Relaxed point defects in SnV4O12 (C2)

Each is one defect in a periodic cell, named by the atoms that it adds and removes. Nearby atoms may have rearranged, and its site needn't be the most stable one. Unless it was free, the lattice is the bulk crystal's, which may come from another functional.

Mn in place of one V atom (MnO96Sn8V31, charge +1, atomic moments summing to 1 μB), relaxed in r2SCAN:
136
Lattice="8.1584 -8.9005 5.583 -8.1584 -8.9005 -5.583 12.2698 0 -5.406" pbc="T T T"
O 4.542 -8.903 -9.013
V 0.109 -8.814 -8.302
V 6.035 -8.796 -8.19
O 6.393 -7.236 -8.045
O 1.596 -8.878 -7.46
O 6.629 -4.434 -7.473
O 6.694 -13.315 -7.422
O -1.076 -9.55 -7.157
O 9.141 -9.551 -7.062
O -4.168 -9.582 -6.632
O 6.049 -9.554 -6.545
O 8.649 -12.013 -5.752
O 3.483 -10.404 -5.778
O 3.523 -7.536 -5.821
O 8.553 -5.95 -5.758
O 8.592 -3.115 -5.81
O 8.563 -14.876 -5.744
V -1.018 -10.428 -5.641
V 4.11 -5.979 -5.6
V 9.182 -1.531 -5.573
Sn 7.149 -13.405 -5.456
V 9.214 -10.428 -5.549
Sn 2.031 -8.983 -5.49
Sn 12.26 -8.953 -5.406
V -0.008 -5.98 -5.384
Sn 7.149 -4.508 -5.405
Sn 12.234 -0.085 -5.392
V 10.187 -14.897 -5.297
V 5.114 -10.401 -5.347
V 10.19 -5.965 -5.304
O 5.716 -14.855 -5.162
O 0.612 -10.434 -5.2
O 0.564 -7.561 -5.177
O 5.738 -5.994 -5.193
O 5.659 -3.123 -5.189
O 10.749 -16.485 -5.093
O 5.679 -11.984 -5.14
O 10.845 -10.417 -5.106
O 10.766 -7.545 -5.095
O 10.808 -1.549 -5.129
O 3.146 -14.035 -4.374
O -1.957 -9.594 -4.44
O 8.268 -9.595 -4.353
O 3.187 -5.126 -4.428
O 8.255 -0.705 -4.36
O 13.361 -5.128 -4.313
O 13.373 -13.911 -4.171
O -5.047 -9.538 -3.92
O 0.066 -5.094 -3.875
O 0.064 -13.995 -3.85
O 10.268 -14.031 -3.777
O 5.179 -9.522 -3.833
O 10.256 -5.088 -3.792
O 7.594 -13.337 -3.48
O 2.511 -8.869 -3.533
O 12.729 -8.896 -3.43
O 7.589 -4.423 -3.446
O -2.323 -7.26 -2.983
O 7.891 -16.166 -2.902
O 2.778 -11.712 -2.917
O 7.901 -7.253 -2.902
O 2.796 -2.805 -2.948
O 12.993 -2.794 -2.856
V -1.948 -8.81 -2.804
V 3.163 -4.355 -2.758
V -1.129 -13.265 -2.705
V 3.147 -13.262 -2.742
O 12.961 -11.681 -2.696
V 3.995 -8.788 -2.691
V 8.274 -8.804 -2.721
V -1.117 -4.357 -2.725
V 13.364 -4.345 -2.674
V 9.079 -13.279 -2.644
Mn 13.318 -13.202 -2.639
V 14.218 -8.771 -2.598
V 9.091 -4.355 -2.621
O 4.36 -16.154 -2.499
O -0.751 -11.716 -2.524
O 9.487 -11.734 -2.471
O 4.363 -7.234 -2.524
O -0.745 -2.807 -2.546
O 14.574 -7.217 -2.431
O 9.467 -2.806 -2.449
O -0.458 -8.881 -1.968
O 4.629 -13.345 -1.903
O 9.76 -8.881 -1.882
O 4.643 -4.423 -1.919
O 12.221 -13.995 -1.608
O 7.088 -9.542 -1.574
O 1.971 -5.086 -1.626
O 1.962 -13.982 -1.546
O 17.294 -9.543 -1.493
O 12.177 -5.077 -1.523
O -1.109 -14.056 -1.064
O 3.992 -9.574 -1.053
O -1.126 -5.138 -1.088
O 9.105 -14.057 -1.003
O 14.209 -9.58 -0.97
O 9.1 -5.134 -0.987
O 6.6 -12.004 -0.266
O 1.425 -10.42 -0.255
O 1.47 -7.549 -0.306
O 6.576 -3.111 -0.261
O 1.42 -1.496 -0.293
O 1.42 -16.378 -0.213
O 6.518 -14.871 -0.232
O 11.651 -10.402 -0.207
O 11.688 -7.543 -0.218
O 6.527 -5.966 -0.228
V 7.164 -10.416 -0.061
V 2.034 -5.961 -0.104
V 2.035 -14.827 -0.039
V 12.246 -5.955 -0.011
Sn 5.116 -13.393 0.056
Sn 10.208 -8.949 0.089
Sn 5.096 -4.515 0.061
V 3.062 -10.407 0.154
V 13.272 -10.413 0.236
V 8.154 -5.966 0.215
V 3.049 -1.515 0.151
O 3.662 -5.964 0.329
O 3.653 -14.857 0.379
O 3.622 -11.996 0.37
O 8.793 -10.416 0.373
O 8.721 -7.552 0.412
O 3.612 -3.101 0.353
O 6.22 -9.587 1.143
O 3.126 -9.532 1.672
O 13.349 -9.551 1.75
O 5.546 -13.33 2.027
O 5.548 -4.433 2.032
O 10.673 -8.884 2.059
O 5.845 -7.256 2.599
V 6.224 -8.804 2.778
V 12.157 -8.805 2.897
O 7.71 -8.873 3.625

Cr in place of one Sn atom (CrO48Sn3V16, charge +2), loosely relaxed in r2SCAN:
68
Lattice="-10.2141 0 -0.0885 -2.0557 8.9005 5.4945 2.0557 8.9005 -5.4945" pbc="T T T"
O -1.89 8.258 -4.471
O -5.107 8.233 -3.915
O -7.789 8.847 -3.85
O -7.401 6.099 -3.014
O -2.342 10.535 -2.962
V -7.061 4.534 -2.846
V -6.333 8.922 -2.811
V -1.943 8.994 -2.791
V -1.111 4.567 -2.743
O -6.036 10.487 -2.676
O -0.731 6.121 -2.602
O -5.583 4.416 -2.001
O -0.45 8.94 -1.97
O -5.553 13.392 -2.006
O -8.262 3.765 -1.702
O -3.124 8.223 -1.664
O -8.223 12.72 -1.704
O -6.275 8.211 -1.185
O -1.112 3.785 -1.084
O -1.103 12.659 -1.104
O -8.8 7.354 -0.354
O -8.718 10.243 -0.403
O -8.92 16.5 -0.354
O -8.948 1.299 -0.35
O -3.62 2.885 -0.313
O -3.631 5.771 -0.344
O -3.679 11.855 -0.335
O -3.563 14.741 -0.299
V -8.226 2.901 -0.197
V -3.04 7.345 -0.155
V -8.162 11.833 -0.189
V -2.985 16.315 -0.116
Cr -10.212 17.78 -0.09
Sn -5.106 4.335 -0.044
Sn 0 8.845 0
Sn -5.105 13.309 -0.044
V -7.228 16.315 0.03
V -1.989 2.898 0.106
V -7.173 7.345 0.068
V -2.051 11.828 0.102
O -6.596 2.885 0.222
O -6.534 11.858 0.245
O -6.646 14.744 0.211
O -1.271 1.299 0.258
O -6.582 5.771 0.257
O -1.413 7.352 0.267
O -1.499 10.237 0.318
O -1.296 16.501 0.266
O -9.101 3.784 0.996
O -9.108 12.666 1.016
O -3.941 8.207 1.098
O -1.952 3.758 1.615
O -7.089 8.22 1.579
O -1.99 12.716 1.615
O -4.63 4.41 1.913
O -9.761 8.938 1.881
O -4.659 13.387 1.919
O -9.481 6.121 2.506
O -4.179 10.487 2.586
V -9.101 4.569 2.655
V -3.885 8.922 2.723
V -8.269 8.996 2.703
V -3.151 4.528 2.758
O -2.807 6.092 2.921
O -7.871 10.538 2.869
O -5.109 8.236 3.83
O -2.428 8.845 3.76
O -8.329 8.266 4.386

Cr in place of one Sn atom (CrO48Sn3V16, atomic moments summing to 1.9 μB), relaxed in r2SCAN:
68
Lattice="-10.2141 0 -0.0885 -2.0557 8.9005 5.4945 2.0557 8.9005 -5.4945" pbc="T T T"
O -1.894 8.275 -4.449
O -5.058 8.249 -3.898
O -7.79 8.876 -3.791
O -7.409 6.084 -2.984
O -2.364 10.532 -2.921
V -7.047 4.523 -2.841
V -6.332 8.952 -2.846
V -1.952 8.988 -2.786
V -1.127 4.558 -2.732
O -6.02 10.516 -2.681
O -0.745 6.11 -2.577
O -5.555 4.42 -2.014
O -0.454 8.934 -1.964
O -5.536 13.387 -2.02
O -8.234 3.744 -1.727
O -8.217 12.709 -1.715
O -3.119 8.202 -1.649
O -6.295 8.215 -1.194
O -1.126 3.801 -1.086
O -1.115 12.672 -1.091
O -8.81 7.355 -0.369
O -8.719 10.25 -0.397
O -8.847 1.332 -0.344
O -3.658 2.868 -0.313
O -3.633 5.767 -0.316
O -3.693 11.87 -0.324
O -3.568 14.734 -0.288
O -8.865 16.405 -0.348
V -8.199 2.889 -0.191
V -8.15 11.84 -0.195
V -3.039 7.344 -0.127
V -2.981 16.328 -0.126
Sn -5.107 4.321 -0.044
V -7.175 7.343 0.04
Sn 0 8.847 0
Sn -5.107 13.362 -0.044
V -7.232 16.329 0.039
Cr 0 17.778 0
V -2.015 2.888 0.103
V -2.065 11.836 0.107
O -6.555 2.867 0.224
O -6.582 5.765 0.228
O -6.521 11.871 0.235
O -6.646 14.735 0.202
O -1.368 1.33 0.256
O -1.403 7.353 0.28
O -1.499 10.245 0.311
O -1.348 16.404 0.261
O -9.088 3.8 0.998
O -9.099 12.676 1.002
O -3.919 8.215 1.107
O -1.98 3.741 1.639
O -7.095 8.2 1.562
O -1.996 12.705 1.626
O -4.658 4.416 1.925
O -9.76 8.93 1.876
O -4.677 13.38 1.932
O -9.469 6.11 2.482
V -9.086 4.559 2.643
O -4.193 10.516 2.593
V -8.261 8.988 2.697
V -3.166 4.521 2.753
V -3.881 8.952 2.758
O -7.849 10.533 2.827
O -2.802 6.082 2.894
O -2.423 8.878 3.703
O -5.155 8.25 3.812
O -8.32 8.278 4.362

Cr in place of one Sn atom (CrO48Sn3V16, charge -2, atomic moments summing to 1.8 μB), loosely relaxed in r2SCAN:
68
Lattice="-10.2141 0 -0.0885 -2.0557 8.9005 5.4945 2.0557 8.9005 -5.4945" pbc="T T T"
O -1.905 8.266 -4.438
O -5.026 8.271 -3.899
O -7.735 8.859 -3.701
O -7.453 6.048 -3.011
O -2.38 10.538 -2.92
V -6.305 8.994 -2.827
V -1.965 8.99 -2.784
V -1.131 4.564 -2.733
V -1.12 13.393 -2.736
O -0.74 6.115 -2.57
O -5.995 10.57 -2.638
O -5.539 4.441 -2.016
O -0.458 8.943 -1.976
O -5.521 13.417 -2.024
O -8.228 3.719 -1.741
O -8.218 12.714 -1.72
O -3.137 8.202 -1.645
O -6.284 8.201 -1.18
O -1.141 3.823 -1.087
O -1.106 12.626 -1.096
O -8.812 7.338 -0.373
O -8.707 10.234 -0.421
O -8.846 1.357 -0.339
O -3.682 2.849 -0.314
O -3.622 5.745 -0.304
O -3.702 11.87 -0.323
O -3.56 14.725 -0.299
O -8.839 16.411 -0.349
V -8.183 2.894 -0.189
V -8.14 11.828 -0.206
V -3.039 7.336 -0.122
Sn -10.213 8.841 -0.087
V -2.989 16.336 -0.141
Sn -5.108 4.318 -0.046
V -7.174 7.336 0.036
Sn -5.108 13.374 -0.043
Cr 0 17.787 0
V -2.032 2.89 0.096
V -2.073 11.826 0.118
V -7.223 16.339 0.053
O -1.375 1.351 0.247
O -6.531 2.848 0.217
O -6.589 5.747 0.227
O -6.511 11.871 0.239
O -6.655 14.727 0.213
O -1.4 7.336 0.285
O -1.504 10.235 0.338
O -1.372 16.407 0.26
O -9.072 3.822 1
O -9.11 12.624 1.008
O -3.929 8.205 1.092
O -7.075 8.204 1.557
O -1.998 12.711 1.631
O -1.987 3.708 1.652
O -4.676 4.423 1.926
O -9.756 8.937 1.891
O -4.693 13.414 1.937
O -9.471 6.115 2.475
V -9.082 4.564 2.644
O -4.216 10.573 2.551
V -9.094 13.403 2.643
V -8.247 8.992 2.696
V -3.911 8.996 2.739
O -7.833 10.541 2.827
O -2.765 6.04 2.911
O -2.479 8.858 3.612
O -5.189 8.275 3.814
O -8.31 8.279 4.355

Cr in place of one Sn atom (CrO48Sn3V16, charge -4, atomic moments summing to 1.8 μB), loosely relaxed in r2SCAN:
68
Lattice="-10.2141 0 -0.0885 -2.0557 8.9005 5.4945 2.0557 8.9005 -5.4945" pbc="T T T"
O -1.909 8.21 -4.415
O -5.037 8.307 -3.901
O -7.756 8.871 -3.692
O -7.485 6.029 -3.056
O -2.443 10.529 -2.974
V -6.319 9.006 -2.82
V -1.981 8.995 -2.792
V -1.104 4.587 -2.735
V -1.097 13.383 -2.735
O -6.017 10.585 -2.597
O -0.707 6.136 -2.522
O -5.548 4.469 -2.033
O -0.469 9.005 -1.975
O -5.535 13.462 -2.038
O -8.262 3.725 -1.725
O -8.263 12.761 -1.711
O -3.151 8.208 -1.643
O -6.279 8.164 -1.208
O -1.127 3.795 -1.107
O -1.112 12.56 -1.121
O -8.685 10.219 -0.464
O -8.829 7.336 -0.38
O -8.852 16.394 -0.358
O -8.848 1.341 -0.334
O -3.682 2.834 -0.325
O -3.6 5.742 -0.321
O -3.712 11.85 -0.322
O -3.535 14.723 -0.342
V -8.186 2.884 -0.177
V -8.131 11.82 -0.22
V -2.976 16.336 -0.152
V -3.023 7.337 -0.122
Sn -10.213 8.861 -0.087
Sn -5.107 4.321 -0.043
V -7.189 7.336 0.035
Sn -5.107 13.377 -0.043
Cr 0 17.778 0
V -2.031 2.881 0.085
V -2.083 11.817 0.133
V -7.237 16.336 0.064
O -1.372 1.336 0.243
O -6.535 2.833 0.231
O -6.615 5.741 0.239
O -6.502 11.851 0.236
O -1.383 7.335 0.292
O -6.68 14.722 0.255
O -1.36 16.391 0.269
O -1.531 10.216 0.378
O -9.086 3.794 1.019
O -9.103 12.564 1.034
O -3.933 8.17 1.118
O -1.95 3.719 1.635
O -7.059 8.211 1.554
O -1.95 12.76 1.621
O -4.668 4.46 1.946
O -9.745 9.003 1.89
O -4.678 13.462 1.951
O -9.503 6.136 2.431
O -4.194 10.587 2.51
V -9.109 4.587 2.647
V -9.117 13.389 2.644
V -8.23 8.998 2.703
V -3.895 9.008 2.732
O -7.771 10.533 2.88
O -2.73 6.025 2.959
O -2.457 8.87 3.603
O -5.176 8.309 3.814
O -8.305 8.213 4.327

Cr in place of one Sn atom (CrO48Sn3V16, charge -1, atomic moments summing to 2.7 μB), loosely relaxed in r2SCAN:
68
Lattice="-10.2141 0 -0.0885 -2.0557 8.9005 5.4945 2.0557 8.9005 -5.4945" pbc="T T T"
O -1.897 8.292 -4.446
O -5.033 8.269 -3.894
O -7.745 8.849 -3.701
O -7.424 6.047 -2.965
O -2.367 10.534 -2.898
V -7.039 4.494 -2.84
V -6.315 8.998 -2.828
V -1.953 8.986 -2.787
V -1.134 4.551 -2.73
O -6.008 10.575 -2.663
O -0.742 6.1 -2.572
O -5.541 4.407 -2.018
O -0.454 8.926 -1.962
O -5.528 13.393 -2.023
O -8.224 3.712 -1.738
O -3.113 8.183 -1.656
O -8.218 12.702 -1.719
O -6.287 8.226 -1.163
O -1.129 3.823 -1.079
O -1.116 12.666 -1.079
O -8.81 7.355 -0.372
O -8.718 10.246 -0.395
O -8.838 1.349 -0.329
O -3.674 2.856 -0.319
O -3.634 5.757 -0.305
O -3.697 11.876 -0.321
O -3.575 14.738 -0.298
O -8.838 16.401 -0.346
V -8.187 2.886 -0.182
V -8.144 11.834 -0.202
V -3.042 7.341 -0.123
V -2.99 16.344 -0.148
Sn -5.107 4.315 -0.044
V -7.171 7.341 0.035
Sn 0 8.84 0.001
Sn -5.107 13.382 -0.044
Cr 0 17.777 0
V -2.026 2.886 0.094
V -2.071 11.832 0.114
V -7.224 16.343 0.059
O -1.378 1.348 0.242
O -6.539 2.856 0.231
O -6.581 5.756 0.217
O -6.517 11.876 0.233
O -6.642 14.735 0.209
O -1.403 7.353 0.284
O -1.499 10.242 0.31
O -1.375 16.4 0.256
O -9.086 3.822 0.99
O -9.098 12.668 0.991
O -3.927 8.224 1.076
O -7.101 8.181 1.569
O -1.996 12.701 1.63
O -1.99 3.71 1.651
O -4.672 4.404 1.93
O -9.759 8.923 1.875
O -4.685 13.392 1.935
O -9.472 6.1 2.481
V -9.08 4.551 2.641
O -4.204 10.577 2.57
V -8.26 8.987 2.699
V -3.898 9 2.739
V -3.174 4.492 2.752
O -7.847 10.536 2.806
O -2.788 6.046 2.874
O -2.468 8.853 3.613
O -5.181 8.275 3.807
O -8.317 8.295 4.359

Cr in place of one Sn atom (CrO48Sn3V16, charge +1, atomic moments summing to 1 μB), relaxed in r2SCAN:
68
Lattice="-10.2141 0 -0.0885 -2.0557 8.9005 5.4945 2.0557 8.9005 -5.4945" pbc="T T T"
O -1.886 8.285 -4.468
O -5.068 8.241 -3.906
O -7.786 8.85 -3.784
O -7.4 6.064 -2.984
O -2.366 10.534 -2.926
V -7.049 4.502 -2.835
V -6.329 8.954 -2.833
V -1.956 8.991 -2.785
V -1.118 4.566 -2.733
O -6.032 10.526 -2.709
O -0.741 6.121 -2.6
O -5.56 4.389 -2.003
O -0.46 8.937 -1.967
O -5.537 13.399 -2.003
O -8.243 3.729 -1.706
O -3.125 8.207 -1.655
O -8.211 12.715 -1.708
O -6.288 8.235 -1.184
O -1.114 3.809 -1.073
O -1.11 12.675 -1.092
O -8.802 7.354 -0.366
O -8.715 10.243 -0.407
O -8.924 1.316 -0.318
O -3.626 2.871 -0.301
O -3.629 5.766 -0.322
O -3.684 11.866 -0.323
O -3.562 14.744 -0.273
O -8.909 16.471 -0.349
V -8.211 2.89 -0.177
V -8.153 11.83 -0.194
V -3.04 7.344 -0.135
Sn -10.212 8.843 -0.091
V -2.978 16.327 -0.115
Cr -10.209 17.77 -0.084
Sn -5.101 4.326 -0.04
V -7.169 7.347 0.047
Sn -5.106 13.334 -0.034
V -7.236 16.326 0.043
V -1.989 2.896 0.111
V -2.055 11.835 0.109
O -6.575 2.87 0.234
O -6.573 5.77 0.231
O -6.525 11.862 0.243
O -6.646 14.747 0.216
O -1.287 1.323 0.255
O -1.407 7.354 0.275
O -1.492 10.246 0.314
O -1.312 16.479 0.284
O -9.089 3.813 0.994
O -9.103 12.659 1.009
O -3.923 8.216 1.106
O -1.963 3.753 1.633
O -7.094 8.201 1.572
O -1.993 12.708 1.63
O -4.645 4.402 1.925
O -9.757 8.933 1.876
O -4.669 13.377 1.934
O -9.474 6.121 2.513
O -4.181 10.496 2.622
V -9.086 4.57 2.656
V -8.264 8.986 2.699
V -3.16 4.526 2.758
V -3.877 8.929 2.756
O -7.854 10.529 2.841
O -2.82 6.093 2.909
O -2.415 8.853 3.717
O -5.144 8.226 3.822
O -8.341 8.278 4.381

Ge in place of one V atom (GeO48Sn4V15, charge -1), loosely relaxed in r2SCAN:
68
Lattice="-10.2141 0 -0.0885 -2.0557 8.9005 5.4945 2.0557 8.9005 -5.4945" pbc="T T T"
O -1.97 8.236 -4.462
O -5.084 8.279 -3.9
O -7.765 8.895 -3.595
O -7.424 5.999 -3.127
O -2.33 10.58 -3.013
V -6.281 8.993 -2.753
V -1.961 9.027 -2.829
V -1.057 4.603 -2.711
O -5.914 10.546 -2.568
O -0.704 6.157 -2.505
O -5.556 4.413 -2.059
O -0.476 8.951 -2.006
O -5.561 13.378 -1.969
O -8.23 3.775 -1.69
O -3.149 8.292 -1.683
O -8.253 12.709 -1.681
O -1.065 3.77 -1.095
O -6.223 8.172 -1.143
O -1.12 12.78 -1.131
O -8.582 10.102 -0.504
O -8.739 1.327 -0.365
O -3.66 2.955 -0.365
O -3.622 5.832 -0.367
O -8.815 7.331 -0.383
O -8.817 16.26 -0.356
O -3.618 11.867 -0.286
O -3.675 14.694 -0.318
V -8.162 2.921 -0.17
V -3.051 7.423 -0.167
Ge -8.091 11.742 -0.175
V -3.091 16.268 -0.153
Sn -5.107 4.397 -0.099
Sn -10.147 8.913 -0.133
Sn -5.153 13.235 0.012
Sn -0.014 17.728 0.009
V -2.035 2.938 0.081
V -7.189 7.355 0.057
V -1.986 11.921 0.111
V -7.188 16.269 0.095
O -6.522 2.931 0.246
O -6.6 5.776 0.237
O -1.421 7.475 0.243
O -1.495 1.344 0.298
O -1.395 10.344 0.284
O -6.602 14.706 0.338
O -1.459 16.274 0.279
O -6.446 11.787 0.392
O -9.09 3.743 1.039
O -3.99 8.273 1.03
O -9.173 12.5 1.02
O -1.97 3.815 1.591
O -7.11 8.188 1.594
O -1.923 12.79 1.633
O -4.636 4.483 1.876
O -9.779 8.911 1.872
O -4.599 13.424 1.968
O -9.489 6.074 2.494
O -4.381 10.545 2.568
V -9.108 13.349 2.584
V -9.119 4.519 2.705
V -3.152 4.597 2.711
V -8.303 8.938 2.726
V -4.003 8.991 2.693
O -2.795 6.159 2.834
O -7.892 10.476 2.926
O -2.517 8.908 3.532
O -5.194 8.211 3.804
O -8.3 8.176 4.375

Ge in place of one V atom (GeO48Sn4V15, charge +1), loosely relaxed in r2SCAN:
68
Lattice="-10.2141 0 -0.0885 -2.0557 8.9005 5.4945 2.0557 8.9005 -5.4945" pbc="T T T"
O -1.948 8.225 -4.53
O -5.029 8.563 -3.888
O -7.715 8.853 -3.604
O -2.404 10.54 -3.059
O -7.377 6.152 -2.997
V -1.956 9.012 -2.879
V -7.114 4.572 -2.85
V -6.299 9.075 -2.754
V -1.09 4.603 -2.686
O -0.694 6.146 -2.51
O -6.162 10.737 -2.487
V -6.8 12.523 -2.432
O -5.605 4.343 -2.062
O -0.47 8.995 -2.041
O -5.451 13.449 -2.019
O -8.208 13.45 -1.844
O -3.112 8.248 -1.719
O -8.539 12.08 -1.653
O -8.293 3.899 -1.599
O -6.253 8.23 -1.199
O -1.073 3.793 -1.059
O -1.187 12.755 -1.112
O -3.651 2.913 -0.367
O -3.632 5.809 -0.426
O -8.839 7.255 -0.38
O -3.514 14.724 -0.387
O -8.612 16.461 -0.399
O -8.755 1.45 -0.29
O -8.576 9.949 -0.332
V -3.046 7.385 -0.204
O -3.661 11.892 -0.247
V -2.992 16.321 -0.201
V -8.187 3.035 -0.101
Sn -5.073 4.365 -0.113
Sn -0.007 8.843 -0.079
O -6.522 12.08 -0.147
V -7.213 7.337 0.005
Sn -5.049 13.427 0.028
V -6.996 16.635 0.031
V -2.032 2.952 0.123
O -6.591 5.786 0.117
V -2.023 11.891 0.14
O -1.411 7.401 0.247
O -6.308 15.114 0.177
O -6.545 2.947 0.252
O -1.408 10.309 0.327
O -1.364 16.331 0.258
O -1.434 1.376 0.354
Ge -8.101 11.483 0.367
O -3.985 8.243 0.979
O -9.202 12.715 1.02
O -9.027 3.772 1.292
O -2.027 3.85 1.612
O -7.136 8.021 1.646
O -1.968 12.77 1.666
O -4.687 4.498 1.863
O -9.726 8.776 1.911
O -4.659 13.458 1.989
O -7.771 10.68 2.105
O -4.353 10.549 2.444
V -8.213 9.097 2.539
V -3.931 9.013 2.624
V -3.221 4.609 2.738
O -2.869 6.172 2.883
O -2.438 8.99 3.472
O -5.115 8.281 3.77
O -8.226 8.703 4.281
Sn -2.034 8.888 5.436

Ge in place of one V atom (GeO48Sn4V15, charge +3), loosely relaxed in r2SCAN:
68
Lattice="-10.2141 0 -0.0885 -2.0557 8.9005 5.4945 2.0557 8.9005 -5.4945" pbc="T T T"
O -1.988 8.246 -4.558
O -4.907 8.467 -4.018
O -7.526 8.901 -3.582
O -2.483 10.577 -3.154
V -2.02 9.065 -2.929
V -6.06 9.041 -2.816
V -1.139 4.632 -2.704
V -7.075 4.657 -2.58
O -0.71 6.167 -2.539
O -5.807 10.72 -2.477
V -6.754 12.261 -2.392
O -7.338 6.285 -2.316
O -0.496 9.11 -2.104
O -5.663 13.471 -2.085
O -5.615 4.258 -1.875
O -8.644 11.153 -1.868
O -8.515 12.557 -1.794
O -3.17 8.331 -1.747
O -8.277 3.793 -1.569
O -6.1 8.238 -1.251
O -1.129 3.887 -1.048
O -1.085 12.744 -1.039
O -8.917 7.427 -0.547
O -8.754 10.549 -0.461
O -3.551 14.817 -0.531
O -3.841 5.915 -0.372
V -7.264 7.131 -0.431
O -3.66 11.965 -0.365
O -8.667 16.414 -0.406
O -8.629 1.355 -0.288
O -3.648 2.963 -0.243
V -3.17 7.463 -0.217
Sn -0.17 8.834 -0.169
O -6.493 12.066 -0.187
V -3.014 16.407 -0.249
Sn -4.999 13.484 -0.051
V -7.021 16.516 -0.104
V -8.161 2.946 -0.041
Sn -5.087 4.366 0.124
V -2.043 11.912 0.135
O -6.447 14.962 0.124
V -2.007 3.031 0.18
O -6.788 5.64 0.206
O -1.527 7.379 0.203
O -1.475 10.307 0.335
O -1.402 16.41 0.286
O -1.322 1.486 0.428
O -6.541 2.9 0.368
Ge -7.895 11.672 0.761
O -3.986 8.382 0.999
O -8.992 12.97 1.226
O -7.161 8.041 1.25
O -9.113 3.537 1.38
O -2.024 3.975 1.644
O -9.632 8.916 1.648
O -2.006 12.785 1.651
O -4.69 13.521 1.921
O -4.689 4.609 2.057
O -7.592 10.614 2.156
V -8.105 8.939 2.336
O -4.28 10.715 2.454
V -3.905 9.166 2.632
V -3.16 4.693 2.85
O -2.794 6.239 3.051
O -2.419 9.086 3.489
O -5.113 8.449 3.776
O -8.219 8.371 4.022
Sn -12.249 8.912 5.362

Ge in place of one V atom (GeO48Sn4V15, atomic moments summing to 0.8 μB), loosely relaxed in r2SCAN:
68
Lattice="-10.2141 0 -0.0885 -2.0557 8.9005 5.4945 2.0557 8.9005 -5.4945" pbc="T T T"
O -1.941 8.2 -4.478
O -5.008 8.28 -3.895
O -7.701 8.903 -3.584
O -7.319 6.111 -2.981
O -2.329 10.534 -3.011
V -7.054 4.535 -2.839
V -6.204 9.036 -2.775
V -1.95 8.982 -2.846
V -1.133 4.463 -2.732
O -5.865 10.601 -2.65
V -1.1 13.417 -2.716
O -0.757 6.016 -2.578
O -5.579 4.348 -2.007
O -0.452 8.904 -2.028
O -5.394 13.37 -2.03
O -8.256 12.768 -1.769
O -8.269 3.872 -1.659
O -3.122 8.23 -1.696
O -1.126 3.691 -1.087
O -6.169 8.299 -1.122
O -1.118 12.608 -1.089
O -8.745 7.404 -0.451
O -3.618 5.747 -0.418
O -8.807 10.299 -0.422
O -8.739 16.354 -0.371
O -8.843 1.476 -0.308
O -3.719 2.889 -0.309
O -3.697 11.776 -0.316
O -3.569 14.636 -0.278
V -3.032 7.324 -0.201
V -8.212 11.878 -0.24
V -8.246 3.047 -0.119
Sn -0.004 8.811 -0.062
Sn -5.111 13.265 -0.053
V -3.025 16.231 -0.139
Sn -10.218 17.747 -0.058
Sn -5.114 4.374 -0.034
V -7.127 7.412 0.029
V -2.086 2.881 0.117
V -2.068 11.769 0.106
V -7.113 16.31 0.081
O -6.549 5.83 0.218
O -1.394 7.299 0.192
O -6.592 11.835 0.197
O -1.542 1.292 0.344
O -6.619 2.995 0.307
O -1.511 10.176 0.293
O -6.558 14.713 0.268
O -1.399 16.258 0.313
O -3.934 8.134 1.044
O -9.121 12.713 0.987
O -9.177 3.943 1.086
O -2 3.768 1.618
O -7.091 8.264 1.551
O -1.99 12.615 1.638
O -9.823 8.718 1.831
O -4.635 4.499 1.927
O -4.675 13.275 1.926
O -4.403 10.446 2.499
Ge -9.017 4.576 2.726
O -9.074 6.371 2.709
V -8.348 8.884 2.697
V -3.96 8.916 2.683
O -8.088 10.461 2.804
O -2.727 6.052 2.979
O -2.485 8.917 3.549
O -5.138 8.136 3.803
O -8.217 8.287 4.421

Ge in place of one V atom (GeO48Sn4V15, charge +2, atomic moments summing to 0.8 μB), loosely relaxed in r2SCAN:
68
Lattice="-10.2141 0 -0.0885 -2.0557 8.9005 5.4945 2.0557 8.9005 -5.4945" pbc="T T T"
O -1.923 8.226 -4.474
O -5.03 8.507 -3.845
O -7.689 8.928 -3.597
O -7.405 6.19 -3.094
O -2.37 10.579 -3.069
V -7.131 4.621 -2.889
V -1.934 9.053 -2.848
V -1.11 4.605 -2.651
V -6.278 9.081 -2.743
O -0.775 6.159 -2.451
O -6.039 10.765 -2.479
V -6.678 12.478 -2.493
O -5.607 4.417 -2.137
O -0.441 9.043 -2.015
O -8.568 12.136 -1.997
O -8.282 13.442 -2.045
O -5.437 13.459 -1.968
O -8.315 3.933 -1.653
O -3.104 8.317 -1.684
O -6.271 8.244 -1.196
O -1.242 12.78 -1.137
O -1.046 3.78 -1.032
O -3.66 2.919 -0.453
O -3.607 5.832 -0.433
O -8.855 7.307 -0.376
O -8.619 16.46 -0.376
O -8.781 1.478 -0.316
O -8.576 10.084 -0.333
O -3.537 14.709 -0.31
V -8.158 3.041 -0.188
Sn -5.05 4.391 -0.192
V -3.041 7.422 -0.187
O -3.693 11.863 -0.209
O -6.624 12.133 -0.185
Sn 0.007 8.92 -0.059
V -2.983 16.304 -0.142
O -6.658 5.726 0.032
V -7.224 7.297 -0.028
O -6.516 2.91 0.088
V -2.061 2.936 0.1
V -2.039 11.93 0.149
Sn -5.053 13.394 0.1
V -7.01 16.562 0.081
O -6.38 15.023 0.241
O -1.458 1.362 0.35
O -1.419 7.495 0.298
O -1.346 16.313 0.294
O -1.374 10.377 0.377
Ge -7.98 11.39 0.651
O -4.03 8.239 0.984
O -9.165 12.631 1.055
O -8.887 3.81 1.298
O -2.11 3.832 1.591
O -7.127 7.925 1.644
O -1.988 12.839 1.654
O -4.78 4.484 1.803
O -9.638 8.821 1.934
O -4.7 13.407 2.057
O -7.581 10.592 2.245
O -4.378 10.508 2.483
V -8.131 8.988 2.607
V -3.952 8.973 2.647
V -3.322 4.602 2.697
O -2.957 6.161 2.822
O -2.439 8.95 3.467
O -5.123 8.246 3.822
O -8.182 8.573 4.325
Sn -2.052 8.89 5.429
